Relaxed structures from a DFT study of an N vacancy near the interface of Al2O3 on Al0.25Ga0.75N(0001)

They can include metastable forms and reference structures, such as a clean host or a free molecule. Learned potentials proposed many of the starting structures, and made any amorphous part.

A periodic cell (Al142Ga112H8N149O158, charge +2, net moment 1 μB), relaxed in HSE06:
569
Lattice="11.037 11.47 0 -11.92 11.47 0 -0.3357 -0.4538 23.5157" pbc="T T T"
N -8.433 12.361 0.021
N 3.043 12.358 0.021
N -6.35 14.654 0.042
N 5.131 14.65 0.045
N 2.52 4 0.117
N -3.637 5.492 0.073
N 0.794 10.09 0.067
N 2.083 15.471 0.122
N -0.973 16.269 0.121
N -4.085 16.97 0.072
N 0.358 21.566 0.071
N 0.354 1.683 0.215
N -0.528 4.788 0.154
N 4.706 6.292 0.21
N -4.563 8.595 0.188
N 6.915 8.6 0.193
N -0.091 13.154 0.205
N -3.203 13.872 0.159
N 8.281 13.871 0.161
N 4.264 17.763 0.208
N 1.729 7.08 0.288
N -1.44 7.838 0.322
N -7.536 9.334 0.258
N 3.94 9.331 0.26
N -2.369 10.922 0.326
N 9.113 10.931 0.329
N -5.39 11.637 0.326
N 6.089 11.636 0.326
N 1.289 18.554 0.287
N -1.883 19.321 0.334
Al -6.75 12.931 0.732
Al 4.725 12.929 0.732
Ga -9.741 13.651 0.732
Ga 1.735 13.651 0.728
Ga -4.575 15.192 0.691
Ga 6.9 15.188 0.695
Ga -1.007 2.996 0.776
Ga 1.226 5.257 0.825
Ga -1.916 6.002 0.823
Ga -4.945 6.765 0.78
Ga -8.916 10.627 0.765
Ga 2.559 10.626 0.764
Ga -0.529 11.342 0.808
Ga -1.448 14.479 0.754
Ga -7.607 15.937 0.769
Ga 3.872 15.936 0.769
Ga 0.777 16.726 0.809
Ga -2.352 17.474 0.811
Ga -5.386 18.241 0.786
Ga -0.967 22.809 0.817
Al 3.482 7.577 0.854
Ga 0.35 8.353 0.856
Ga -2.815 9.093 0.896
Ga 8.662 9.101 0.902
Al -5.817 9.837 0.865
Al 5.658 9.84 0.869
Al -3.64 12.19 0.884
Al 7.835 12.19 0.888
Al 3.041 19.046 0.85
Ga -0.089 19.824 0.858
N -0.968 2.965 2.724
N 4.309 4.489 2.732
N -4.96 6.795 2.737
N 6.517 6.798 2.742
N 3.394 7.559 2.742
N -8.932 10.669 2.729
N 2.546 10.667 2.725
N -6.753 12.864 2.681
N 4.724 12.863 2.677
N -9.77 13.639 2.711
N 1.706 13.638 2.704
N -1.41 14.44 2.709
N -4.529 15.196 2.692
N 6.951 15.193 2.693
N 3.869 15.959 2.729
N 2.953 19.03 2.738
N 1.238 5.3 2.774
N -1.871 6.011 2.773
N 0.389 8.304 2.797
N -2.756 9.087 2.814
N 8.719 9.091 2.82
N -5.822 9.889 2.753
N 5.654 9.89 2.755
N -0.534 11.37 2.752
N 10.944 11.369 2.761
N -3.682 12.152 2.764
N 7.795 12.151 2.767
N 0.793 16.771 2.763
N -2.314 17.483 2.767
N -0.053 19.777 2.8
Ga -7.614 9.363 3.345
Al -5.419 11.651 3.337
Al 6.055 11.652 3.341
Al -8.481 12.399 3.339
Al 2.995 12.4 3.337
Ga -6.285 14.665 3.32
Ga 5.19 14.661 3.321
Ga 2.103 15.444 3.345
Ga 4.307 17.75 3.35
Ga 0.361 1.693 3.36
Ga 2.547 3.975 3.352
Ga -0.533 4.744 3.388
Ga -3.653 5.499 3.36
Ga 4.748 6.283 3.355
Al 1.679 7.045 3.381
Ga -1.413 7.804 3.384
Ga -4.527 8.574 3.401
Ga 6.948 8.579 3.408
Ga 3.862 9.366 3.351
Ga 0.804 10.115 3.397
Ga -2.317 10.886 3.389
Ga 9.157 10.888 3.397
Ga -0.081 13.167 3.354
Ga -3.188 13.946 3.351
Ga 8.285 13.942 3.361
Ga -0.975 16.216 3.381
Ga -4.093 16.973 3.359
Al 1.236 18.512 3.376
Ga -1.857 19.275 3.382
Ga 0.362 21.582 3.4
N -5.396 11.643 5.245
N 6.079 11.644 5.244
N 0.314 1.716 5.324
N -2.696 2.47 5.321
N 2.546 3.972 5.311
N -0.549 4.7 5.35
N -3.666 5.536 5.315
N -6.684 6.309 5.311
N 4.794 6.308 5.319
N 1.666 7.03 5.283
N -1.441 7.831 5.336
N -7.639 9.38 5.301
N 3.839 9.381 5.304
N 0.826 10.121 5.345
N -2.303 10.832 5.345
N -8.515 12.362 5.269
N 2.962 12.362 5.257
N -0.131 13.187 5.315
N -3.137 13.944 5.315
N -6.275 14.681 5.287
N 5.202 14.679 5.282
N 2.101 15.441 5.299
N -0.994 16.172 5.344
N -4.11 17.008 5.318
N 1.223 18.501 5.277
N -1.886 19.303 5.337
N -4.487 8.554 5.354
N 6.988 8.557 5.362
N -10.654 10.121 5.35
N 9.173 10.834 5.352
Ga 2.092 2.191 5.934
Al -0.977 2.951 5.949
Ga -4.066 3.726 5.917
Ga 4.322 4.504 5.894
Ga -1.874 6.02 5.92
Al -4.947 6.796 5.904
Al 6.531 6.801 5.912
Ga -8.049 7.572 5.91
Ga 3.43 7.579 5.917
Ga 0.348 8.324 5.936
Al -2.74 9.079 5.925
Al 8.734 9.08 5.931
Ga -5.843 9.855 5.9
Ga 5.632 9.865 5.913
Al -8.928 10.618 5.912
Al 2.551 10.627 5.923
Ga -3.623 12.147 5.914
Ga 7.842 12.144 5.926
Ga -6.736 12.895 5.884
Ga 4.732 12.894 5.899
Ga 1.655 13.657 5.942
Al -1.415 14.424 5.946
Ga -4.501 15.199 5.916
Ga 3.877 15.97 5.886
Ga 0.781 16.717 5.946
Ga -2.315 17.491 5.92
Ga -0.096 19.789 5.934
Ga -0.092 -0.089 5.963
Ga 1.222 5.252 5.952
Ga -0.527 11.384 5.959
N 4.276 4.484 7.847
N -4.939 6.794 7.794
N 6.537 6.798 7.805
N -2.716 9.089 7.825
N 8.757 9.092 7.83
N -8.907 10.601 7.834
N 2.57 10.6 7.827
N 3.83 15.96 7.83
N -0.052 -0.058 7.927
N 2.067 2.216 7.944
N -0.971 2.893 7.865
N -4.037 3.69 7.873
N 1.258 5.216 7.936
N -1.853 6.002 7.865
N -8.043 7.617 7.869
N 3.439 7.613 7.876
N 0.354 8.307 7.888
N -5.886 9.86 7.852
N 5.589 9.871 7.865
N -0.491 11.411 7.921
N -3.622 12.171 7.878
N 7.846 12.168 7.888
N -6.753 12.905 7.861
N 4.719 12.909 7.853
N 1.618 13.692 7.923
N -1.421 14.369 7.863
N -4.482 15.16 7.88
N 0.812 16.692 7.927
N -2.3 17.475 7.867
N -0.089 19.78 7.888
Ga -6.715 6.288 8.405
Ga 4.764 6.294 8.416
Ga -4.504 8.6 8.423
Ga 6.965 8.614 8.435
Ga -8.516 12.384 8.403
Ga -6.286 14.698 8.433
Ga 5.186 14.698 8.434
Al 0.33 1.678 8.547
Al -2.727 2.44 8.459
Al 2.577 3.968 8.479
Ga -0.568 4.708 8.501
Ga -3.631 5.511 8.462
Ga 1.684 7.049 8.505
Ga -1.411 7.783 8.502
Al -7.61 9.365 8.458
Al 3.861 9.375 8.466
Ga -10.675 10.083 8.533
Ga 0.816 10.086 8.536
Ga -2.271 10.874 8.491
Ga 9.194 10.878 8.498
Ga -5.396 11.64 8.46
Ga 6.06 11.659 8.5
Ga 2.955 12.386 8.507
Al -0.106 13.153 8.539
Al -3.165 13.913 8.462
Al 2.133 15.433 8.474
Ga -1.007 16.183 8.501
Ga -4.074 16.986 8.468
Ga 1.242 18.515 8.502
Ga -1.86 19.257 8.502
N -2.692 2.46 10.345
N -6.702 6.275 10.329
N 4.776 6.26 10.345
N 2.661 3.96 10.402
N -3.653 5.521 10.415
N -4.521 8.674 10.359
N 6.945 8.69 10.374
N -7.615 9.427 10.361
N 3.861 9.408 10.366
N -2.248 10.866 10.443
N 9.223 10.876 10.448
N -5.426 11.635 10.412
N -3.148 13.935 10.358
N -6.32 14.716 10.393
N 5.163 14.736 10.372
N 2.213 15.446 10.387
N -4.106 16.995 10.424
N 0.329 1.668 10.51
N -0.592 4.678 10.476
N 1.704 7.018 10.485
N -1.402 7.741 10.454
N -10.609 10.049 10.503
N 0.86 10.028 10.507
N 6.023 11.674 10.465
O -8.563 12.334 10.477
N 2.926 12.355 10.48
N -0.137 13.144 10.494
N -1.039 16.164 10.474
N 1.261 18.498 10.48
N -1.85 19.226 10.453
Ga -4.074 3.704 10.908
Ga 1.23 5.204 10.891
Ga -4.961 6.846 10.947
Ga -4.508 15.185 10.933
Ga 0.799 16.665 10.887
Al 4.385 4.55 10.981
Ga 6.514 6.865 10.955
Ga -7.974 7.589 10.961
Ga 3.503 7.596 10.961
Ga -2.715 9.089 10.996
Ga 8.753 9.1 11
Al -5.854 9.878 10.953
Al 5.601 9.905 10.98
Ga -3.606 12.134 11.046
Ga 4.679 12.981 11.025
Al -1.454 14.399 11.038
Al 3.942 16.027 10.979
Ga 2.055 2.272 11.114
Al -1.021 2.921 11.05
Al -8.919 10.568 11.122
Al 2.559 10.596 11.114
Ga 7.842 12.15 11.055
Ga -6.642 12.952 11.092
Ga 1.645 13.696 11.064
Ga -0.095 19.716 11.147
Ga -1.928 5.993 11.162
Ga 0.348 8.243 11.155
Ga -11.98 11.269 11.188
Ga -0.485 11.277 11.179
Ga -2.37 17.475 11.171
H -3.639 12.164 12.586
H 7.893 12.183 12.594
O 1.107 5.006 12.725
O -4.84 7.315 12.714
O 6.61 7.319 12.728
O -6.088 9.891 12.695
O 5.352 9.894 12.722
O 6.875 14.835 12.742
O 4.287 16.238 12.747
O 0.716 16.461 12.716
O -7.577 7.499 12.763
O 3.895 7.475 12.766
O -2.381 8.938 12.819
O 4.279 13.496 12.842
O -4.641 14.826 12.786
O -7.212 16.175 12.77
O -2.845 20.419 12.822
O -1.088 2.974 12.887
O -8.847 10.838 12.899
O 2.603 10.779 12.915
O -1.524 14.451 12.866
O 1.9 2.449 12.974
O -2.414 6.083 13.022
O -0.228 10.716 12.986
O 1.424 13.898 12.984
O -2.908 17.567 13.007
O -0.198 19.342 13.048
O -0.662 22.179 12.983
O 0.236 7.846 13.072
Al -3.286 7.624 13.549
Al 5.227 14.855 13.619
Al -3.75 19.103 13.559
Al 0.457 3.607 13.685
Al -6.114 8.281 13.675
Al 5.348 8.287 13.689
Al -3.152 14.33 13.747
Al 0.071 15.037 13.669
Al -2.763 2.843 13.751
Al 3.98 6.056 13.79
Al 0.814 6.355 13.831
Al -7.252 10.733 13.76
Al 4.18 10.714 13.821
Al -6.199 15.004 13.762
Al 3.555 17.522 13.787
Al 0.398 17.838 13.784
Al -0.882 9.2 13.949
Al 2.868 13.632 13.985
Al -1.343 20.652 13.952
Al -10.353 11.155 14.201
Al 1.139 11.156 14.2
O 2.41 6.154 14.646
O 8.216 12.744 14.621
O -3.263 12.761 14.605
Al -9.195 13.888 14.568
O -0.8 16.812 14.591
O 1.977 17.65 14.637
O -0.305 5.176 14.69
O -4.489 8.551 14.722
O -6.46 12.036 14.663
Al -2.159 5.677 14.809
O 6.971 8.545 14.75
O -7.166 9.356 14.849
O 5.077 11.871 14.812
O 3.699 14.997 14.846
Al -2.57 17.176 14.799
O 5.108 6.738 14.917
O -6.366 6.795 14.898
O 4.279 9.293 14.862
O -7.757 14.964 14.854
O 0.383 0.803 15.04
O -1.844 7.561 14.992
O 2.63 12.171 15.008
O -2.311 19.07 14.985
O -2.487 3.945 15.054
O 0.729 9.642 15.126
O -2.018 10.2 15.1
O 9.469 10.193 15.112
O -8.951 12.204 15.104
O -0.019 12.27 15.052
O -5.238 14.439 15.148
O 6.233 14.381 15.073
O -2.894 15.425 15.054
O 0.3 21.124 15.125
Al -1.768 11.926 15.244
O 1.274 3.165 15.287
Al 9.682 11.916 15.261
Al -4.92 12.577 15.397
Al 6.577 12.551 15.428
O 0.409 14.82 15.401
O -3.959 5.857 15.539
O -4.393 17.324 15.515
Al 8.005 9.532 15.839
Al -3.499 9.57 15.807
Al 6.518 7.234 16.015
Al -4.969 7.251 15.998
Al -4.015 4.14 16.18
Al -4.382 15.643 16.222
O -4.283 11.023 16.337
Al -7.467 12.243 16.318
Al -0.548 16.213 16.332
Al 2.399 6.413 16.409
O 7.26 11 16.399
Al 4.049 12.235 16.355
Al 1.918 17.832 16.409
Al -0.185 4.959 16.504
Al -7.443 9.044 16.53
Al 0.558 1.907 16.561
Al 4.06 9.061 16.559
Al 0.103 13.397 16.553
Al 3.891 15.331 16.59
Al -7.53 15.371 16.633
O -8.956 8.117 16.695
O 2.551 8.148 16.711
O -1.184 1.333 16.758
O -1.763 5.747 16.832
O 0.738 6.36 16.796
Al 0.976 9.091 16.778
O -1.627 12.77 16.757
O -2.174 17.157 16.811
O 0.296 17.637 16.842
Al 0.548 20.579 16.773
Al -1.86 7.535 16.909
Al -2.264 18.939 16.917
O -3.512 8.21 16.954
O -5.827 12.789 16.985
O 5.705 12.808 17.026
O -3.929 19.632 16.974
O 3.366 13.74 17.148
O -8.137 13.781 17.118
O -6.173 7.955 17.208
O 5.318 7.951 17.221
O 5.476 15.882 17.236
O 3.251 5.141 17.273
O -0.701 8.821 17.314
O -7.543 10.675 17.261
O 3.958 10.678 17.303
O -5.97 15.931 17.269
O 2.816 16.593 17.284
O -1.118 20.258 17.303
O -0.082 3.46 17.408
O -0.648 14.884 17.552
O -2.983 3.745 17.654
O -3.424 15.188 17.691
Al -1.939 2.383 17.929
Al 6.701 11.743 17.919
Al -4.793 11.759 17.891
Al -2.315 13.858 17.945
O -10.427 12.8 18
O 1.045 12.791 17.999
O -9.919 9.808 18.36
O 1.548 9.798 18.366
Al -2.434 5.284 18.583
O -3.455 12.565 18.602
O 8.026 12.572 18.634
Al -2.829 16.726 18.58
Al -8.644 13.725 18.826
Al 2.827 13.712 18.833
O -1.786 7.146 18.87
Al -6.425 7.593 18.934
Al 5.064 7.6 18.949
O -2.192 18.577 18.855
Al -1.217 9.225 19
Al -1.637 20.704 18.975
O -5.599 10.714 19.062
O 5.895 10.706 19.093
Al -10.395 11.39 19.103
Al 1.064 11.385 19.105
Al -6.027 16.042 19.105
Al 5.427 16.023 19.064
O 2.107 3.61 19.204
O -7.751 8.74 19.247
O -2.819 10.032 19.213
O 8.682 10.033 19.212
Al -7.414 10.574 19.196
Al 4.074 10.577 19.226
O -0.652 10.933 19.211
O 1.657 15.065 19.217
Al 2.47 16.698 19.246
O -1.079 22.422 19.177
Al 0.283 3.395 19.284
O -0.793 4.885 19.338
Al 2.922 5.241 19.263
O 4.635 5.937 19.304
O 1.671 6.571 19.337
O 3.733 8.74 19.261
Al -0.174 14.826 19.338
O 4.194 17.398 19.295
O -0.938 2.115 19.398
O -8.528 12.006 19.448
O 1.232 18.044 19.35
Al 1.935 8.376 19.532
O 2.942 11.997 19.472
O -1.397 13.537 19.475
O -7.14 14.675 19.522
O 4.34 14.665 19.54
O -1.27 16.316 19.503
Al 1.493 19.844 19.532
O -3.966 5.122 19.584
Al -2.108 11.866 19.558
Al 9.399 11.885 19.552
O -4.382 16.606 19.595
Al -0.202 6.59 19.692
Al -4.395 9.623 19.727
Al 7.109 9.615 19.734
Al -0.629 18.05 19.702
O -5.004 8.028 19.801
O 6.487 8.027 19.816
O 0.105 8.424 19.964
O -0.333 19.91 19.956
O -10.34 11.13 21.016
O 1.136 11.119 21.024
O 0.524 3.554 21.187
O 3.033 5.048 21.177
O -7.513 10.535 21.18
O 3.972 10.532 21.193
O -5.216 13.487 21.221
O 6.275 13.495 21.227
O 0.094 14.988 21.22
O 2.589 16.514 21.174
O -9.44 8.593 21.347
O 2.038 8.583 21.349
O -2.662 11.999 21.284
O 8.86 12.021 21.28
O -0.715 6.245 21.43
O -8.533 13.678 21.415
O 2.955 13.673 21.428
Al -6.706 14.328 21.435
Al 4.775 14.329 21.432
O -6.139 16.158 21.404
O 5.336 16.157 21.424
O -2.534 3.775 21.471
Al -3.903 5.046 21.531
O -4.268 9.682 21.497
O 7.236 9.688 21.501
O -2.993 15.242 21.486
Al -4.332 16.524 21.53
O -1.116 17.763 21.461
O -3.485 6.844 21.607
O -6.673 7.563 21.598
O 4.814 7.564 21.603
O -1.477 9.189 21.618
Al 0.465 9.521 21.637
Al -8.747 11.848 21.558
Al 2.729 11.846 21.556
O -3.911 18.324 21.617
O -1.901 20.678 21.628
Al 0.027 20.994 21.637
Al 2.22 3.562 21.747
Al -1.334 15.936 21.718
Al -0.891 4.447 21.788
Al -4.873 7.997 21.755
Al 6.617 8.004 21.765
Al -3.602 13.515 21.779
Al 7.886 13.518 21.785
Al 1.788 15.026 21.753
Al 4.458 5.821 21.861
Al -7.82 8.929 21.906
Al 3.659 8.925 21.91
Al 4.01 17.287 21.857
Al -1.872 7.45 22.012
Al -2.75 10.395 22.021
Al 8.748 10.412 22.024
Al -2.299 18.938 22.023
H 0.008 1.205 22.712
H -0.431 12.681 22.702
H 1.37 6.647 22.785
H -5.695 11.161 22.818
H 5.783 11.16 22.818
H 0.922 18.123 22.784
